Relaxed point defects in TaTi2AuC2 (P63/mmc)

Each is one defect in a periodic cell, named by the atoms that it adds and removes. Nearby atoms may have rearranged, and its site needn't be the most stable one. Unless it was free, the lattice is the bulk crystal's, which may come from another functional.

One interstitial He atom (Au14C28HeTa14Ti28), relaxed in r2SCAN with the lattice free:
85
Lattice="6.2483 5.4112 0 1.5621 -8.1167 0 0 0 -18.5052" pbc="T T T"
C 1.558 -4.512 -17.187
C 4.679 -4.516 -17.201
C 3.126 -1.799 -17.201
C 6.256 -1.813 -17.201
C 1.563 0.898 -17.178
C 4.69 0.902 -17.187
C 6.251 3.599 -17.187
Ti 1.564 -6.323 -16.1
Ti 3.122 -3.594 -16.137
Ti 6.236 -3.622 -16.137
Ti 1.568 -0.901 -16.1
Ti 4.704 -0.912 -16.137
Ti 3.119 1.802 -16.1
Ti 6.249 1.8 -16.096
Au 3.088 -5.156 -13.983
Au 7.606 -2.871 -13.983
Au 3.368 -0.101 -13.983
Au 4.687 -2.709 -13.866
Au 1.545 -2.616 -13.865
Au 6.339 -0.035 -13.865
Au 4.615 2.639 -13.865
He 1.563 0.898 -12.803
Ti 6.249 1.8 -11.664
Ti 1.546 -6.309 -11.626
Ti 3.122 -3.598 -11.639
Ti 6.24 -3.621 -11.639
Ti 1.565 -0.924 -11.626
Ti 4.7 -0.909 -11.639
Ti 3.14 1.811 -11.626
C 1.56 -4.511 -10.568
C 4.683 -4.512 -10.562
C 3.128 -1.804 -10.562
C 6.251 -1.811 -10.562
C 4.69 0.9 -10.568
C 6.249 3.6 -10.568
C 1.563 0.898 -10.528
Ta 3.125 -5.412 -9.231
Ta 1.561 -2.713 -9.232
Ta 4.687 -2.709 -9.231
Ta 3.128 -0.005 -9.231
Ta 6.247 0 -9.232
Ta 4.692 2.702 -9.232
Ta 6.247 5.405 -9.231
C 1.563 -6.318 -7.901
C 3.125 -3.612 -7.897
C 6.25 -3.611 -7.897
C 1.564 -0.905 -7.901
C 4.687 -0.905 -7.897
C 3.124 1.801 -7.901
C 6.249 1.8 -7.9
Ti 1.562 -4.513 -6.82
Ti 4.687 -4.512 -6.82
Ti 3.126 -1.807 -6.82
Ti 6.249 -1.808 -6.82
Ti 1.563 0.898 -6.821
Ti 4.688 0.899 -6.82
Ti 6.25 3.603 -6.82
Au 3.125 -5.416 -4.625
Au 1.563 -2.708 -4.627
Au 4.687 -2.709 -4.627
Au 0.002 -0.003 -4.625
Au 3.124 -0.003 -4.625
Au 6.25 -0.004 -4.627
Au 4.686 2.702 -4.627
Ti 1.562 -4.514 -2.427
Ti 4.687 -4.514 -2.428
Ti 3.125 -1.807 -2.428
Ti 6.25 -1.807 -2.428
Ti 1.563 0.898 -2.426
Ti 4.687 0.899 -2.427
Ti 6.251 3.604 -2.427
C 3.123 -3.612 -1.351
C 6.251 -3.613 -1.351
C 4.688 -0.904 -1.351
C 1.563 -6.318 -1.349
C 1.564 -0.906 -1.349
C 3.125 1.801 -1.349
C 6.249 1.8 -1.349
Ta 3.123 -5.417 -0.016
Ta 1.56 -2.706 -0.017
Ta 4.687 -2.709 -0.027
Ta 0.004 -0.005 -0.016
Ta 3.125 -0.001 -0.016
Ta 6.253 -0.002 -0.017
Ta 4.686 2.698 -0.017
